Relaxed structures: C2/c Y2GeO5(110) on P42/mnm SnO2(100)

1 cell of Y2GeO5(110) on 5 of SnO2(100), with [1-10] along [012]; the film is strained by +4.6% and −2.4% in the plane and +0.0% along its normal. The learned potential PET-MAD placed the film on the substrate, for up to three pairs of terminations. DFT then relaxed up to 6 Å on each side of the interface, with the rest of the substrate held and the rest of the film rigid, and the same atoms of each slab alone.

The interface (16 Ge, 160 O, 40 Sn and 32 Y atoms), relaxed in r2SCAN+rVV10:
248
Lattice="-6.4097 4.7519 0 -3.2048 -9.5039 0 0 0 56" pbc="T T F"
O -3.206 -7.779 6.784
O -6.411 -3.027 6.784
O -3.206 -3.027 6.784
O -6.41 1.725 6.784
O -3.206 1.725 6.784
Sn -4.808 -7.183 7.819
Sn -8.013 -2.431 7.819
Sn -4.808 -2.431 7.819
Sn -1.603 -2.431 7.819
Sn -4.808 2.321 7.819
O -6.41 -6.079 8.678
O -3.205 -6.079 8.678
O -6.41 -1.327 8.678
O -3.205 -1.327 8.678
O -6.41 3.425 8.678
O -8.013 -3.779 9.336
O -4.809 -3.779 9.336
O -1.604 -3.779 9.336
O -4.809 0.973 9.336
O -1.604 0.973 9.336
Sn -3.206 -9.499 10.22
Sn -6.411 -4.747 10.22
Sn -3.206 -4.747 10.22
Sn -6.411 0.005 10.22
Sn -3.206 0.005 10.22
O -8.013 -5.681 11.128
O -4.809 -5.681 11.128
O -8.013 -0.93 11.128
O -4.809 -0.93 11.128
O -1.604 -0.93 11.128
O -3.205 -8.053 11.68
O -6.41 -3.301 11.68
O -3.205 -3.301 11.68
O -6.41 1.451 11.68
O -3.205 1.451 11.68
Sn -4.807 -7.128 12.592
Sn -8.012 -2.376 12.592
Sn -4.807 -2.376 12.592
Sn -1.602 -2.376 12.592
Sn -4.807 2.376 12.592
O -6.41 -6.204 13.516
O -3.205 -6.204 13.516
O -6.41 -1.452 13.516
O -3.205 -1.452 13.516
O -6.41 3.3 13.516
O -8.012 -3.828 14.045
O -4.807 -3.828 14.045
O -1.602 -3.828 14.045
O -4.807 0.923 14.045
O -1.602 0.924 14.045
Sn -6.41 -4.752 14.968
Sn -3.205 -4.752 14.968
Sn -6.41 0 14.968
Sn -3.205 0 14.968
Sn 0 0 14.968
O -8.012 -5.676 15.892
O -4.807 -5.676 15.892
O -8.012 -0.924 15.892
O -4.807 -0.923 15.892
O -1.602 -0.923 15.892
O -3.205 -8.052 16.421
O -6.41 -3.299 16.421
O -3.205 -3.3 16.421
O -6.41 1.452 16.421
O -3.205 1.452 16.421
Sn -4.807 -7.128 17.344
Sn -8.012 -2.376 17.344
Sn -4.807 -2.376 17.344
Sn -1.602 -2.376 17.344
Sn -4.807 2.376 17.344
O -6.41 -6.204 18.268
O -3.205 -6.204 18.268
O -6.41 -1.452 18.268
O -3.205 -1.452 18.268
O -6.41 3.3 18.268
O -8.012 -3.828 18.797
O -4.807 -3.828 18.797
O -1.602 -3.828 18.797
O -4.807 0.923 18.797
O -1.602 0.924 18.797
Sn -6.41 -4.752 19.72
Sn -3.205 -4.752 19.72
Sn -6.41 0 19.72
Sn -3.205 0 19.72
Sn 0 0 19.72
O -8.009 -5.694 20.612
O -4.806 -5.68 20.616
O -1.604 -0.958 20.612
O -8.018 -0.938 20.611
O -4.798 -0.933 20.631
O -6.41 -3.331 21.218
O -3.233 -3.324 21.186
O -6.398 1.406 21.191
O -3.171 1.457 21.176
O -3.211 -8.104 21.26
Sn -4.83 -7.031 22.129
Sn -8.004 -2.355 22.09
Sn -4.802 -2.352 22.128
Sn -1.625 -2.432 22.058
Sn -4.766 2.358 22.063
O -6.411 -1.368 22.922
O -6.41 3.286 22.865
O -6.457 -6.091 23.012
O -3.184 -6.141 22.954
O -3.163 -1.384 22.972
O -1.621 -3.74 23.638
O -4.792 1.024 23.63
O -1.654 1.035 23.568
O -8.008 -3.706 23.714
O -4.756 -3.67 23.682
Sn -0.052 -0.015 24.153
Sn -6.418 -0.014 24.477
Sn -3.217 -0.035 24.518
Sn -3.177 -4.849 24.552
Sn -6.324 -4.637 24.637
O -8.16 -5.671 25.344
O -4.829 -5.719 25.322
O -7.889 -1.082 25.33
O -4.826 -1.011 25.338
O -1.471 -0.797 25.348
O -3.306 1.209 26.147
O -6.229 1.415 26.053
Ge -4.701 2.252 26.279
O -2.814 -4.006 26.42
O -6.468 -3.779 26.534
O -3.32 -7.118 26.922
Y -1.55 -2.202 27.127
Ge -2.577 -5.596 27.344
Y -8.667 -4.134 27.301
Y -5.468 -1.729 27.396
O -4.416 3.037 27.78
O -3.372 -1.6 28.055
O -7.502 -1.307 28.189
O -0.828 -0.29 28.212
Y -5.826 -5.134 28.447
O -3.614 -5.036 28.674
Y -2.897 0.56 28.663
O -5.108 0.24 28.818
O -1.206 -3.03 29.116
O -7.82 -4.32 29.249
O -5.464 -3.021 29.248
O -5.663 -6.977 29.792
Y -3.363 -3.212 29.914
Ge -6.254 0.957 29.914
Y -7.386 -2.364 30.229
Y -6.347 4.276 30.378
O -2.271 -0.464 30.586
O -3.104 -7.682 30.816
O -7.051 -0.237 30.919
O -5.629 2.22 30.975
Ge -4.503 -6.692 31.084
O -4.16 -4.977 31.256
O -3.385 -2.547 32.085
O -8.188 -4.978 32.169
Ge -2.974 -0.845 32.165
O -6.693 -2.529 32.38
O -4.313 0.194 32.532
O -5.176 -6.999 32.706
Y -4.316 2.468 32.966
Y -6.49 -0.288 33.062
Ge -7.568 -3.759 33.265
O -1.708 -0.587 33.337
Y -4.137 -4.433 33.402
O -2.039 -4.589 33.977
O -6.361 -4.686 34.132
O -6.023 1.731 34.158
O -8.715 -3.081 34.376
Y -4.557 -8.137 34.539
Y -1.647 -2.384 34.726
O -3.899 -2.687 34.888
O -6.25 -1.07 35.128
O -3.384 2.006 35.106
O -4.165 -5.931 35.289
Y -2.064 -6.091 35.863
O -1.295 -0.43 35.932
Ge -5.049 -2.007 35.992
Y -6.129 -5.475 36.196
Y -5.093 1.263 36.292
O -7.436 1.233 36.561
O -5.098 3.535 36.732
O -5.932 -3.232 36.876
O -4.43 -0.797 37.099
Ge -6.435 4.577 37.102
O -2.814 -7.978 37.182
O -2.135 -5.494 38.076
Ge -1.723 -3.792 38.157
O -3.733 1.579 38.16
O -5.443 -5.476 38.371
O -3.063 -2.752 38.523
O -0.722 -0.442 38.698
Y -3.066 -0.479 38.957
Y -5.24 -3.235 39.054
Ge -6.318 -6.706 39.257
O -6.867 1.218 39.328
Y -2.887 -7.38 39.394
O -7.198 -2.784 39.968
O -5.111 -7.633 40.124
O -4.772 -1.216 40.15
O -7.465 -6.028 40.368
Y -6.512 3.172 40.531
Y -6.806 -0.579 40.718
O -2.649 -5.634 40.879
O -4.999 -4.017 41.12
O -2.134 -0.941 41.097
O -9.324 -4.126 41.281
Y -7.224 -4.286 41.855
O -6.455 1.375 41.924
Ge -3.799 -4.954 41.984
Y -1.674 1.082 42.187
Y -3.843 -1.683 42.283
O -6.186 -1.714 42.553
O -3.847 0.588 42.724
O -4.682 -6.179 42.868
O -3.18 -3.744 43.091
Ge -5.185 1.631 43.093
O -4.768 3.331 43.174
O -7.374 -3.685 43.993
Ge -6.864 -2.017 44.168
O -2.505 -1.446 44.241
O -4.478 -8.403 44.408
O -8.231 -0.993 44.497
O -5.921 1.211 44.62
Y -1.804 -3.497 44.932
Y -3.962 -6.257 45.079
Ge -1.835 -0.253 45.332
Y -7.891 -5.474 45.363
O -5.63 -1.808 45.375
O -5.838 -5.66 45.955
O -0.462 -1.078 46.032
O -3.45 -4.195 46.203
Y -5.286 0.192 46.464
O -2.934 0.063 46.687
O -7.667 -3.763 46.823
O -3.858 -7.402 47.001
Y -5.47 -3.503 46.998
O -7.212 0.891 47.128
O -4.674 2.378 47.155
Y -5.794 -6.914 47.942
Ge -8.879 -3.211 47.99
O -4.806 -1.43 48.001
Y -6.563 2.939 48.065
Y -2.658 -4.569 48.246
O -4.851 -4.941 48.534
Ge -3.257 -0.774 48.487
O -8.321 -1.755 48.745
O -2.254 -2.165 48.817
O -9.355 -4.627 48.861
O -3.137 0.753 49.235

The strained slab of C2/c Y2GeO5(110) alone (16 Ge, 80 O and 32 Y atoms), relaxed in r2SCAN+rVV10:
128
Lattice="-6.4097 4.7519 0 -3.2048 -9.5039 0 0 0 38.4" pbc="T T F"
O -5.003 0.026 7.615
O -1.971 -4.095 7.978
O -5.876 2.946 8.042
O -3.007 -6.963 8.085
O -6.484 -3.795 8.298
Ge -4.876 1.552 8.366
Y -8.676 -4.15 8.58
Y -1.575 -2.146 8.749
Ge -2.451 -5.51 8.848
O -3.323 2.215 8.829
Y -5.541 -1.832 8.874
O -3.458 -1.589 9.676
O -0.913 -0.101 9.704
Y -5.865 -5.226 9.838
O -7.468 -1.328 9.822
O -3.664 -4.96 10.013
O -5.19 0.75 10.153
Y -2.84 0.591 10.364
O -7.883 -4.53 10.623
O -1.266 -2.888 10.782
O -5.494 -3.064 10.858
O -5.702 -6.921 11.457
Y -3.441 -3.242 11.469
Ge -6.306 1.045 11.496
Y -7.366 -2.47 11.75
Y -6.327 4.285 11.901
O -2.212 -0.435 12.202
O -3.099 -7.727 12.324
O -6.846 -0.327 12.403
O -5.646 2.232 12.599
Ge -4.467 -6.704 12.665
O -3.961 -5.031 12.83
O -8.155 -4.983 13.74
O -3.352 -2.553 13.656
Ge -2.94 -0.85 13.737
O -6.659 -2.534 13.951
O -4.28 0.189 14.104
O -5.143 -7.004 14.278
Y -4.283 2.463 14.537
Y -6.457 -0.293 14.634
Ge -7.534 -3.764 14.837
O -1.674 -0.592 14.908
Y -4.104 -4.438 14.974
O -2.005 -4.594 15.549
O -6.328 -4.691 15.704
O -5.989 1.726 15.73
O -8.681 -3.086 15.948
Y -4.524 -8.142 16.111
Y -1.613 -2.389 16.298
O -3.865 -2.692 16.46
O -6.216 -1.075 16.7
O -3.351 2.001 16.677
O -4.131 -5.936 16.861
Y -8.44 -1.345 17.435
O -1.262 -0.435 17.504
Ge -5.016 -2.012 17.564
Y -6.095 -5.48 17.767
Y -5.059 1.258 17.863
O -7.403 1.228 18.133
O -5.064 3.53 18.304
O -5.898 -3.237 18.448
O -4.396 -0.802 18.671
Ge -6.401 4.572 18.673
O -2.78 -7.983 18.754
O -2.101 -5.499 19.648
Ge -1.69 -3.797 19.728
O -3.7 1.574 19.732
O -5.409 -5.481 19.943
O -3.029 -2.757 20.095
O -0.688 -0.447 20.27
Y -3.033 -0.484 20.529
Y -5.207 -3.24 20.625
Ge -6.284 -6.711 20.828
O -6.833 1.213 20.9
Y -2.853 -7.385 20.966
O -7.164 -2.789 21.54
O -5.078 -7.638 21.695
O -4.739 -1.221 21.722
O -7.431 -6.033 21.94
Y -6.478 3.167 22.103
Y -6.773 -0.584 22.29
O -2.615 -5.639 22.451
O -4.966 -4.022 22.691
O -2.1 -0.946 22.669
O -9.291 -4.131 22.853
Y -7.19 -4.291 23.426
O -6.421 1.37 23.496
Ge -3.765 -4.959 23.556
Y -1.64 1.077 23.759
Y -3.809 -1.688 23.855
O -6.153 -1.719 24.125
O -3.814 0.584 24.295
O -4.648 -6.184 24.439
O -3.146 -3.748 24.663
Ge -5.151 1.626 24.665
O -4.734 3.326 24.746
O -7.34 -3.69 25.565
Ge -6.831 -2.022 25.74
O -2.472 -1.451 25.812
O -4.444 -8.408 25.98
O -8.198 -0.998 26.068
O -5.887 1.206 26.192
Y -1.771 -3.502 26.504
Y -3.928 -6.262 26.651
Y -7.857 -5.479 26.934
O -5.597 -1.814 26.946
Ge -1.801 -0.258 26.904
O -5.804 -5.665 27.527
O -0.428 -1.083 27.604
O -3.417 -4.2 27.775
Y -5.252 0.187 28.035
O -2.901 0.058 28.259
O -7.634 -3.769 28.395
O -3.825 -7.407 28.573
Y -5.437 -3.508 28.57
O -7.178 0.886 28.7
O -4.641 2.373 28.726
Y -5.76 -6.919 29.513
Ge -8.846 -3.216 29.562
O -4.772 -1.435 29.573
Y -6.529 2.934 29.636
Y -2.624 -4.574 29.817
O -4.818 -4.947 30.106
Ge -3.223 -0.779 30.059
O -8.288 -1.76 30.317
O -9.321 -4.632 30.432
O -2.22 -2.17 30.389
O -3.104 0.748 30.807
